Relaxed crystal structures

NaTcO3 (Pm-3m), relaxed in PBEsol:
{"group": "Pm-3m", "cell": {"a": 3.815}, "sites": [["Na", "1a", 0, 0, 0], ["Tc", "1b", 0.5, 0.5, 0.5], ["O", "3c", 0, 0.5, 0.5]]}

AgTcO3 (Pm-3m), relaxed in r2SCAN:
{"group": "Pm-3m", "cell": {"a": 3.856}, "sites": [["Ag", "1a", 0, 0, 0], ["Tc", "1b", 0.5, 0.5, 0.5], ["O", "3c", 0, 0.5, 0.5]]}

LiTcO3 (Pm-3m), relaxed in r2SCAN:
{"group": "Pm-3m", "cell": {"a": 3.812}, "sites": [["Li", "1a", 0, 0, 0], ["Tc", "1b", 0.5, 0.5, 0.5], ["O", "3c", 0, 0.5, 0.5]]}

AcHfO3 (Pm-3m), relaxed in r2SCAN:
{"group": "Pm-3m", "cell": {"a": 4.162}, "sites": [["Ac", "1a", 0, 0, 0], ["Hf", "1b", 0.5, 0.5, 0.5], ["O", "3c", 0, 0.5, 0.5]]}
